Relaxed structures: Fm-3m TiC(100) on Fm-3m LaTe(100)

9 cells of TiC(100) on 4 of LaTe(100), with [01-1] along [011]; the film is strained by −0.4% and −0.4% in the plane and +0.4% along its normal. The learned potential PET-MAD placed the film on the substrate, for up to three pairs of terminations. DFT then relaxed up to 6 Å on each side of the interface, with the rest of the substrate held and the rest of the film rigid, and the same atoms of each slab alone.

The interface (54 C, 16 La, 16 Te and 54 Ti atoms), relaxed in r2SCAN+rVV10:
140
Lattice="9.1449 0 0 0 9.1449 0 0 0 38.4" pbc="T T F"
Te 0.015 4.565 7.283
Te 4.588 4.565 7.283
Te 0.015 9.137 7.283
Te 4.588 9.137 7.283
La 2.302 2.28 7.695
La 6.874 2.28 7.695
La 2.302 6.853 7.695
La 6.874 6.853 7.695
La 0.008 4.566 10.615
La 4.58 4.566 10.615
La 0.008 9.139 10.615
La 4.58 9.139 10.615
Te 2.295 2.281 10.77
Te 6.867 2.281 10.77
Te 2.295 6.853 10.77
Te 6.867 6.853 10.77
La 2.273 2.283 13.882
La 6.856 2.283 13.877
La 2.286 6.855 13.894
La 6.844 6.855 13.895
Te 9.137 4.571 14.014
Te 9.137 9.139 14.017
Te 4.566 0.003 14.092
Te 4.565 4.562 14.087
Te 2.224 2.282 17.078
Te 6.881 2.282 17.071
Te 2.278 6.853 17.084
Te 6.829 6.853 17.091
La 9.121 4.535 17.541
La 9.121 0.028 17.551
La 4.56 0.116 17.737
La 4.561 4.45 17.732
C 9.08 0.741 20.032
C 9.08 3.861 20.027
C 3.023 0.741 20.175
C 5.986 0.742 20.166
Ti 1.502 2.3 20.208
Ti 7.511 2.3 20.198
C 3.024 3.862 20.17
C 5.986 3.861 20.16
C 9.081 6.877 20.174
C 5.993 6.875 20.343
Ti 4.504 2.3 20.386
Ti 1.498 5.384 20.369
Ti 7.515 5.383 20.357
C 3.013 6.875 20.359
Ti 1.498 8.366 20.375
Ti 7.515 8.367 20.363
Ti 4.502 5.384 20.532
Ti 4.502 8.366 20.536
C 1.451 2.302 22.349
C 7.559 2.302 22.345
Ti 9.076 0.791 22.423
C 4.505 2.302 22.422
Ti 9.076 3.813 22.422
C 1.448 5.341 22.419
C 7.56 5.341 22.413
C 1.448 8.408 22.422
C 7.56 8.407 22.416
Ti 2.965 0.791 22.48
Ti 6.045 0.791 22.476
Ti 2.965 3.813 22.478
Ti 6.045 3.813 22.474
C 4.505 5.345 22.505
Ti 2.962 6.874 22.535
Ti 6.048 6.874 22.531
Ti 9.076 6.874 22.47
C 4.505 8.403 22.508
C 2.974 0.784 24.597
C 6.035 0.784 24.596
C 9.076 0.785 24.577
Ti 1.449 2.302 24.609
Ti 4.505 2.302 24.624
Ti 7.559 2.302 24.608
C 2.974 3.82 24.596
C 6.035 3.82 24.595
C 9.076 3.819 24.576
Ti 1.447 5.342 24.619
Ti 4.505 5.342 24.64
Ti 7.561 5.342 24.618
C 2.973 6.874 24.622
C 6.036 6.874 24.62
C 9.076 6.874 24.593
Ti 1.447 8.406 24.62
Ti 4.505 8.406 24.641
Ti 7.561 8.406 24.619
Ti 2.98 0.779 26.771
Ti 6.028 0.779 26.771
Ti 9.076 0.779 26.771
C 1.456 2.3 26.779
C 4.505 2.3 26.779
C 7.553 2.3 26.779
Ti 2.98 3.828 26.771
Ti 6.028 3.828 26.771
Ti 9.076 3.828 26.771
C 1.456 5.349 26.779
C 4.505 5.349 26.779
C 7.553 5.349 26.779
Ti 2.98 6.876 26.771
Ti 6.028 6.876 26.771
Ti 9.076 6.876 26.771
C 1.456 8.397 26.779
C 4.505 8.397 26.779
C 7.553 8.397 26.779
C 2.979 0.777 28.936
C 6.027 0.777 28.936
C 9.076 0.777 28.936
Ti 1.456 2.303 28.919
Ti 4.504 2.303 28.919
Ti 7.552 2.303 28.919
C 2.979 3.825 28.936
C 6.027 3.825 28.936
C 9.076 3.825 28.936
Ti 1.456 5.351 28.919
Ti 4.504 5.351 28.919
Ti 7.552 5.351 28.919
C 2.979 6.873 28.936
C 6.027 6.873 28.936
C 9.076 6.873 28.936
Ti 1.456 8.4 28.919
Ti 4.504 8.4 28.919
Ti 7.552 8.4 28.919
Ti 2.979 0.778 31.011
Ti 6.028 0.778 31.011
Ti 9.076 0.778 31.011
Ti 2.979 3.826 31.011
Ti 6.028 3.826 31.011
Ti 9.076 3.826 31.011
Ti 2.979 6.874 31.011
Ti 6.028 6.874 31.011
Ti 9.076 6.874 31.011
C 1.456 2.301 31.114
C 4.504 2.301 31.114
C 7.552 2.301 31.114
C 1.456 5.35 31.114
C 4.504 5.35 31.114
C 7.552 5.35 31.114
C 1.456 8.398 31.114
C 4.504 8.398 31.114
C 7.552 8.398 31.114

The strained slab of Fm-3m TiC(100) alone (54 C and 54 Ti atoms), relaxed in r2SCAN+rVV10:
108
Lattice="9.1449 0 0 0 9.1449 0 0 0 24" pbc="T T F"
C 2.974 0.775 6.574
C 6.023 0.775 6.573
C 9.071 0.775 6.573
C 2.974 3.824 6.573
C 6.022 3.824 6.573
C 9.071 3.824 6.573
C 2.974 6.872 6.573
C 6.023 6.872 6.573
C 9.071 6.872 6.573
Ti 1.45 2.3 6.664
Ti 4.498 2.3 6.664
Ti 7.547 2.3 6.664
Ti 1.45 5.348 6.664
Ti 4.498 5.348 6.664
Ti 7.547 5.348 6.664
Ti 1.45 8.397 6.664
Ti 4.498 8.397 6.664
Ti 7.547 8.396 6.664
C 1.45 2.3 8.747
C 4.498 2.3 8.747
C 7.547 2.3 8.748
C 1.45 5.348 8.748
C 4.498 5.348 8.747
C 7.547 5.348 8.748
C 1.45 8.396 8.747
C 4.498 8.396 8.747
C 7.547 8.396 8.747
Ti 2.974 0.776 8.767
Ti 6.023 0.776 8.767
Ti 9.071 0.776 8.767
Ti 2.974 3.824 8.767
Ti 6.023 3.824 8.767
Ti 9.071 3.824 8.767
Ti 2.974 6.872 8.767
Ti 6.023 6.872 8.767
Ti 9.071 6.872 8.767
C 2.974 0.776 10.911
C 6.023 0.776 10.911
C 9.071 0.776 10.911
Ti 1.45 2.3 10.922
Ti 4.499 2.3 10.922
Ti 7.547 2.3 10.922
C 2.974 3.824 10.911
C 6.023 3.824 10.911
C 9.071 3.824 10.911
Ti 1.45 5.348 10.922
Ti 4.499 5.348 10.922
Ti 7.547 5.348 10.922
C 2.974 6.872 10.911
C 6.023 6.872 10.911
C 9.071 6.872 10.911
Ti 1.45 8.396 10.922
Ti 4.498 8.396 10.922
Ti 7.547 8.396 10.922
Ti 2.974 0.777 13.08
Ti 6.023 0.777 13.08
Ti 9.071 0.777 13.08
C 1.451 2.298 13.088
C 4.499 2.298 13.088
C 7.547 2.298 13.088
Ti 2.974 3.825 13.08
Ti 6.023 3.825 13.08
Ti 9.071 3.825 13.08
C 1.451 5.346 13.088
C 4.499 5.346 13.088
C 7.547 5.346 13.088
Ti 2.974 6.874 13.08
Ti 6.023 6.874 13.08
Ti 9.071 6.874 13.08
C 1.451 8.395 13.088
C 4.499 8.395 13.088
C 7.547 8.395 13.088
C 2.974 0.774 15.245
C 6.022 0.774 15.245
C 9.07 0.774 15.245
Ti 1.45 2.301 15.228
Ti 4.498 2.301 15.228
Ti 7.547 2.301 15.228
C 2.974 3.823 15.245
C 6.022 3.823 15.245
C 9.07 3.823 15.245
Ti 1.45 5.349 15.228
Ti 4.498 5.349 15.228
Ti 7.547 5.349 15.228
C 2.974 6.871 15.245
C 6.022 6.871 15.245
C 9.07 6.871 15.245
Ti 1.45 8.397 15.228
Ti 4.498 8.397 15.228
Ti 7.547 8.397 15.228
Ti 2.974 0.775 17.32
Ti 6.022 0.775 17.32
Ti 9.07 0.775 17.32
Ti 2.974 3.824 17.32
Ti 6.022 3.824 17.32
Ti 9.07 3.824 17.32
Ti 2.974 6.872 17.32
Ti 6.022 6.872 17.32
Ti 9.07 6.872 17.32
C 1.45 2.299 17.423
C 4.499 2.299 17.423
C 7.547 2.299 17.423
C 1.45 5.347 17.423
C 4.499 5.347 17.423
C 7.547 5.347 17.423
C 1.45 8.396 17.423
C 4.499 8.396 17.423
C 7.547 8.396 17.423
